Relaxed surfaces of Ba8Bi4Rh3IrO20 (P1)

Miller indices refer to the conventional cell with roughly a = 6.0 Å, b = 5.7 Å, c = 19.3 Å, alpha = 90.0°, beta = 90.0°, gamma = 118.3°. A slab's termination, or an adsorbate's site, needn't be the most stable one. Unless it was free, the lattice is the bulk crystal's, which may come from another functional.

A (001) slab (8 Ba, 4 Bi, 1 Ir, 20 O and 3 Rh atoms), relaxed in r2SCAN+rVV10 with the first 18 atoms held:
36
Lattice="5.706 0 0 2.848 5.2706 0 0 0 33.9774" pbc="T T F"
Rh 5.672 0.356 12.974
Ba 5.682 3.867 13.547
O 1.681 1.019 13.916
O 2.735 3.886 14.125
O 4.605 1.505 14.395
Bi 2.824 1.965 15.325
Ba 0.006 0.007 16.409
O 2.928 0.01 16.44
Bi 5.68 3.316 17.509
O 7.491 3.743 18.425
O 5.613 1.376 18.701
O 4.551 4.239 18.959
Ba 2.842 1.402 19.297
Ir 2.812 4.907 19.868
O 1.114 0.547 21.249
O 2.887 3.354 21.248
O 4.283 0.272 21.25
Ba 5.696 3.147 21.251
Bi 2.769 2.158 7.978
O 4.424 1.603 9.035
O 1.615 1.017 9.231
O 2.556 3.839 9.162
Ba 5.617 3.908 9.723
Rh 5.629 0.39 10.236
O 5.747 1.911 11.603
Ba 2.818 2.113 11.602
O 3.954 4.731 11.591
O 7.103 5.021 11.631
Rh 2.821 4.919 22.624
Ba 2.855 1.44 23.215
O 4.514 4.218 23.581
O 5.635 1.406 23.748
O 7.483 3.742 24.06
Bi 5.707 3.509 25.086
Ba 5.728 0.105 25.751
O 3.01 0.201 25.841

A (001) slab (8 Ba, 4 Bi, 1 Ir, 20 O and 3 Rh atoms), relaxed in r2SCAN+rVV10 with the first 18 atoms held:
36
Lattice="5.706 0 0 2.848 5.2706 0 0 0 33.9924" pbc="T T F"
O 5.742 1.92 12.731
Ba 2.834 2.118 12.735
O 3.973 4.724 12.731
O 7.125 4.997 12.73
Rh 5.674 0.356 14.095
Ba 5.684 3.867 14.668
O 1.684 1.019 15.036
O 2.737 3.886 15.245
O 4.607 1.505 15.516
Bi 2.826 1.965 16.446
Ba 0.008 0.007 17.53
O 2.93 0.01 17.561
Bi 5.683 3.316 18.63
O 7.493 3.743 19.546
O 5.615 1.376 19.822
O 4.553 4.24 20.08
Ba 2.844 1.402 20.417
Ir 2.815 4.907 20.988
O 5.859 5.079 8.143
Ba 2.863 5.173 8.247
Bi 2.853 1.766 8.907
O 4.613 1.525 9.953
O 2.768 3.866 10.246
O 1.644 1.052 10.394
Ba 5.7 3.832 10.766
Rh 5.673 0.35 11.378
O 4.263 0.248 22.35
O 1.097 0.542 22.392
Ba 5.68 3.157 22.387
O 2.895 3.366 22.378
Rh 2.774 4.879 23.768
Ba 2.771 1.36 24.255
O 5.41 1.426 24.842
O 4.476 4.249 24.759
O 7.286 3.653 24.964
Bi 5.627 3.111 26.02

A (100) slab (16 Ba, 8 Bi, 2 Ir, 40 O and 6 Rh atoms), relaxed in r2SCAN+rVV10 with the first 26 atoms held:
72
Lattice="5.706 0 0 -0.0023 19.2687 0 0 0 25.3119" pbc="T T F"
O 1.114 4.814 10.57
O 1.681 12.147 11.042
O 1.685 16.753 11.044
O 5.61 2.279 11.406
Ba 2.84 2.872 11.426
Ba 2.842 6.766 11.425
O 5.613 7.362 11.399
O 4.605 11.667 11.528
O 4.609 17.24 11.529
O 0.034 14.452 11.943
Bi 2.824 10.738 11.988
Bi 2.826 18.162 11.987
Ba 2.831 14.448 12.141
Ba 5.696 4.811 13.171
Bi 5.685 1.091 13.341
Bi 5.68 8.554 13.339
O 2.887 4.815 13.377
O 1.778 1.995 13.781
O 1.785 7.637 13.766
O 2.735 11.938 13.909
Ba 5.682 12.515 13.89
Ba 5.683 16.387 13.89
O 2.737 16.969 13.912
O 4.556 2.527 14.259
O 4.551 7.103 14.263
O 3.971 14.452 14.747
Bi 2.845 1.125 7.967
Bi 2.843 8.506 7.952
O 0.061 4.816 8.17
Ba 2.851 4.819 8.171
O 4.578 7.558 8.436
O 4.575 2.055 8.465
O 5.535 11.904 8.682
Ba 2.85 12.501 8.723
Ba 2.847 16.397 8.721
O 5.534 17.002 8.681
O 1.726 2.493 9.017
O 1.701 7.162 9.032
O 2.869 9.842 9.55
O 1.141 14.452 9.518
Rh 5.687 3.426 9.624
Ir 5.671 6.197 9.628
O 2.86 19.056 9.563
Ba -0.001 9.762 9.799
O 4.245 14.453 9.777
Ba 0 19.14 9.803
O 4.28 4.812 10.302
Rh 5.665 13.083 10.358
Rh 5.665 15.821 10.358
Ir 2.804 6.206 14.947
Rh 2.815 3.424 14.955
O 1.417 14.453 15.021
Ba 2.849 0.095 15.524
O 1.398 4.824 15.54
Ba 2.84 9.552 15.514
Rh 2.821 13.087 15.689
Rh 2.823 15.819 15.69
O 0.005 0.219 15.78
O 3.975 4.823 15.794
O 5.703 9.418 15.775
O 4.547 12.115 16.291
O 4.552 16.786 16.292
O 2.693 2.25 16.632
Ba 5.698 2.866 16.593
Ba 5.69 6.778 16.604
O 2.696 7.392 16.634
O 1.686 11.721 16.841
O 1.692 17.185 16.844
O 2.914 14.452 17.149
Ba 5.69 14.451 17.144
Bi 5.678 10.774 17.359
Bi 5.682 18.129 17.359

A (001) slab (16 Ba, 8 Bi, 2 Ir, 40 O and 6 Rh atoms), relaxed in r2SCAN+rVV10 with the first 39 atoms held:
72
Lattice="5.706 0 0 2.848 5.2706 0 0 0 53.2611" pbc="T T F"
Bi 2.826 1.965 16.446
Ba 0.008 0.007 17.53
O 2.93 0.01 17.561
Bi 5.683 3.316 18.63
O 7.493 3.743 19.546
O 5.615 1.376 19.822
O 4.553 4.24 20.08
Ba 2.844 1.402 20.417
Ir 2.815 4.907 20.988
O 4.285 0.272 22.371
O 1.116 0.547 22.37
Ba 5.698 3.147 22.372
O 2.889 3.354 22.368
Rh 2.826 4.913 23.756
Ba 2.843 1.403 24.311
O 4.558 4.236 24.656
O 5.613 1.383 24.904
O 7.486 3.758 25.188
Bi 5.687 3.318 26.092
Ba 0.013 0.008 27.198
O 2.934 0.015 27.169
Bi 2.83 1.964 28.289
O 4.613 1.506 29.212
O 2.741 3.889 29.482
O 1.689 1.021 29.699
Ba 5.687 3.867 30.065
Rh 5.677 0.356 30.636
O 5.744 1.92 32
Ba 2.836 2.118 32.004
O 3.975 4.724 32
O 7.127 4.997 31.999
Rh 5.676 0.356 33.364
Ba 5.686 3.867 33.937
O 1.686 1.019 34.305
O 2.739 3.886 34.514
O 4.609 1.505 34.784
Bi 2.829 1.965 35.714
Ba 0.01 0.007 36.798
O 2.932 0.01 36.83
O 5.853 5.089 8.144
Ba 2.85 5.186 8.255
Bi 2.84 1.777 8.903
O 4.586 1.534 9.972
O 2.75 3.872 10.25
O 1.617 1.06 10.377
Ba 5.687 3.841 10.77
Rh 5.658 0.357 11.386
O 5.731 1.923 12.743
Ba 2.826 2.128 12.699
O 3.97 4.736 12.73
O 7.123 4.996 12.745
Rh 5.676 0.359 14.106
Ba 5.683 3.867 14.666
O 1.693 1.026 15.025
O 2.748 3.886 15.247
O 4.617 1.506 15.533
Bi 5.685 3.317 37.904
O 7.505 3.744 38.805
O 5.615 1.375 39.098
O 4.565 4.252 39.355
Ba 2.839 1.401 39.677
Ir 2.817 4.903 40.261
O 4.26 0.242 41.617
O 2.895 3.362 41.647
O 1.094 0.54 41.665
Ba 5.676 3.152 41.663
Rh 2.77 4.875 43.038
Ba 2.769 1.352 43.524
O 4.468 4.244 44.035
O 5.4 1.419 44.117
O 7.276 3.644 44.222
Bi 5.624 3.105 45.291

A (001) slab (16 Ba, 8 Bi, 2 Ir, 40 O and 6 Rh atoms), relaxed in r2SCAN+rVV10 with the first 39 atoms held:
72
Lattice="5.706 0 0 2.848 5.2706 0 0 0 53.2461" pbc="T T F"
Ba 0.006 0.007 16.409
O 2.928 0.01 16.44
Bi 5.68 3.316 17.509
O 7.491 3.743 18.425
O 5.613 1.376 18.701
O 4.551 4.239 18.959
Ba 2.842 1.402 19.297
Ir 2.812 4.907 19.868
O 1.114 0.547 21.249
O 2.887 3.354 21.248
O 4.283 0.272 21.25
Ba 5.696 3.147 21.251
Rh 2.823 4.913 22.635
Ba 2.84 1.403 23.19
O 4.556 4.236 23.535
O 5.61 1.383 23.784
O 7.484 3.757 24.068
Bi 5.685 3.318 24.972
O 2.931 0.015 26.048
Ba 0.011 0.008 26.077
Bi 2.828 1.964 27.169
O 4.611 1.506 28.091
O 2.739 3.889 28.362
O 1.687 1.021 28.578
Ba 5.685 3.867 28.945
Rh 5.675 0.356 29.515
O 5.742 1.92 30.879
Ba 2.834 2.118 30.883
O 3.973 4.724 30.879
O 7.125 4.997 30.878
Rh 5.674 0.356 32.243
Ba 5.684 3.867 32.816
O 1.684 1.019 33.184
O 2.737 3.886 33.393
O 4.607 1.505 33.664
Bi 2.826 1.965 34.594
Ba 0.008 0.007 35.678
O 2.93 0.01 35.709
Bi 5.683 3.316 36.778
Bi 2.763 2.167 7.975
O 4.411 1.616 9.042
O 2.546 3.852 9.15
O 1.604 1.029 9.226
Ba 5.61 3.919 9.721
Rh 5.62 0.398 10.233
O 5.741 1.917 11.603
Ba 2.81 2.12 11.598
O 3.945 4.736 11.585
O 7.095 5.029 11.63
Rh 5.667 0.361 12.971
Ba 5.673 3.872 13.552
O 1.685 1.009 13.914
O 2.729 3.888 14.119
O 4.612 1.508 14.405
Bi 2.822 1.965 15.32
O 7.502 3.742 37.678
O 5.626 1.375 37.968
O 4.562 4.228 38.242
Ba 2.84 1.401 38.561
Ir 2.817 4.903 39.126
O 4.278 0.273 40.5
O 1.109 0.534 40.522
O 2.874 3.349 40.507
Ba 5.683 3.142 40.563
Rh 2.798 4.912 41.884
Ba 2.837 1.428 42.478
O 4.472 4.211 42.879
O 5.606 1.4 43.012
O 7.443 3.729 43.302
Bi 5.689 3.495 44.362
Ba 5.709 0.088 45.008
O 3.005 0.184 45.114
